Relaxed surfaces of LuZrGa4 (I-4m2)

Miller indices refer to the conventional cell with roughly a = 4.1 Å, c = 26.1 Å. A slab's termination, or an adsorbate's site, needn't be the most stable one. Unless it was free, the lattice is the bulk crystal's, which may come from another functional.

A (118) slab (40 Ga, 10 Lu and 10 Zr atoms), relaxed in r2SCAN:
60
Lattice="5.8195 0 0 2.9097 17.4657 0 0 0 26.0225" pbc="T T F"
Lu 2.986 3.31 7.885
Ga 5.869 3.942 8.041
Ga 4.294 6.211 8.25
Ga 2.996 0.314 8.41
Ga 2.855 8.694 8.507
Ga 5.645 8.673 8.584
Zr 1.419 6.298 8.652
Ga 7.082 11.119 8.964
Zr 4.219 11.046 9.129
Ga 4.148 16.159 9.173
Ga 3.093 13.784 9.368
Lu 5.948 13.859 9.363
Lu 5.757 1.462 9.67
Ga 7.55 16.272 9.833
Ga 2.837 1.977 10.373
Ga 1.385 4.153 10.422
Zr 4.322 4.419 10.679
Ga 5.758 6.825 10.904
Ga 2.942 6.878 10.856
Zr 7.183 9.17 11.194
Ga 4.268 9.385 11.344
Ga 5.771 11.763 11.469
Lu 2.795 12.027 11.791
Ga 4.24 14.568 11.814
Ga 7.13 14.468 11.858
Lu 5.698 17.017 11.986
Ga 8.628 17.363 12.249
Ga 4.296 2.192 12.525
Zr 1.356 2.456 12.754
Ga 5.729 4.847 13.042
Ga 2.819 4.862 12.981
Zr 4.265 7.254 13.268
Ga 1.386 7.517 13.498
Ga 2.809 9.812 13.773
Lu 5.698 10.158 14.036
Ga 4.24 12.607 14.209
Ga 7.13 12.707 14.165
Lu 2.795 15.149 14.232
Ga 5.771 15.412 14.554
Ga 1.359 0.325 14.678
Zr 4.273 0.539 14.829
Ga 2.848 2.885 15.119
Ga 5.852 2.832 15.167
Zr 1.412 5.29 15.343
Ga 4.295 5.556 15.601
Ga 5.747 7.733 15.649
Ga 7.55 10.903 16.19
Lu 2.848 8.247 16.353
Lu 5.948 13.317 16.66
Ga 3.093 13.391 16.655
Ga 4.148 11.017 16.85
Zr 4.219 16.13 16.893
Ga 7.082 16.056 17.058
Ga 2.735 1.037 17.438
Zr 4.328 3.412 17.37
Ga 5.765 1.016 17.515
Ga 5.906 9.396 17.613
Ga 1.385 3.498 17.773
Ga 2.959 5.767 17.982
Lu 5.896 6.399 18.138

A (116) slab (40 Ga, 10 Lu and 10 Zr atoms), relaxed in r2SCAN:
60
Lattice="5.8195 0 0 0 15.6775 0 0 0 25.1832" pbc="T T F"
Ga 1.474 8.134 7.254
Ga 5.819 0.519 7.648
Ga 0.276 5.724 7.563
Lu 0.155 10.854 7.63
Ga 2.785 0.503 7.676
Ga 4.201 2.967 7.689
Ga 1.441 13.738 7.686
Zr 1.342 2.935 7.817
Lu 3.119 5.746 7.83
Ga 4.756 8.159 7.848
Ga 3.023 11.48 7.788
Zr 4.393 13.85 8.081
Ga 1.106 6.976 9.841
Lu 2.873 9.286 9.769
Ga 2.835 3.899 10.09
Ga 4.381 11.943 10.127
Zr 4.339 1.333 10.195
Ga 0.002 9.594 10.24
Ga 2.906 14.644 10.242
Ga 0.082 14.684 10.222
Ga 1.415 1.599 10.301
Lu 5.708 4.31 10.284
Zr 1.465 12.221 10.327
Ga 3.958 6.605 10.408
Ga 1.626 5.192 12.355
Lu 5.815 7.593 12.421
Ga 1.457 10.281 12.451
Zr 1.455 15.405 12.55
Ga 0.011 2.352 12.577
Ga 2.921 7.941 12.607
Zr 4.365 10.565 12.633
Ga 2.893 12.983 12.614
Ga 5.803 12.987 12.569
Ga 4.367 0.012 12.733
Lu 2.905 2.7 12.762
Ga 4.536 5.101 12.828
Ga 1.048 3.688 14.775
Ga 2.912 0.699 14.944
Lu 2.798 5.983 14.899
Ga 4.325 8.694 14.883
Ga 5.815 11.326 14.941
Zr 4.375 13.749 14.857
Zr 1.429 8.96 14.988
Ga 2.992 11.287 14.962
Ga 5.745 6.394 15.093
Ga 1.471 14.027 15.056
Ga 4.015 3.317 15.342
Lu 5.783 1.007 15.414
Zr 1.483 12.121 17.102
Ga 1.846 2.134 17.336
Lu 0.209 4.547 17.353
Zr 4.252 7.358 17.366
Ga 0.114 14.491 17.395
Ga 1.292 7.326 17.494
Ga 2.909 9.774 17.535
Ga 5.695 9.79 17.507
Ga 4.351 12.232 17.497
Ga 3.185 4.569 17.62
Lu 3.065 15.116 17.553
Ga 4.384 2.159 17.929
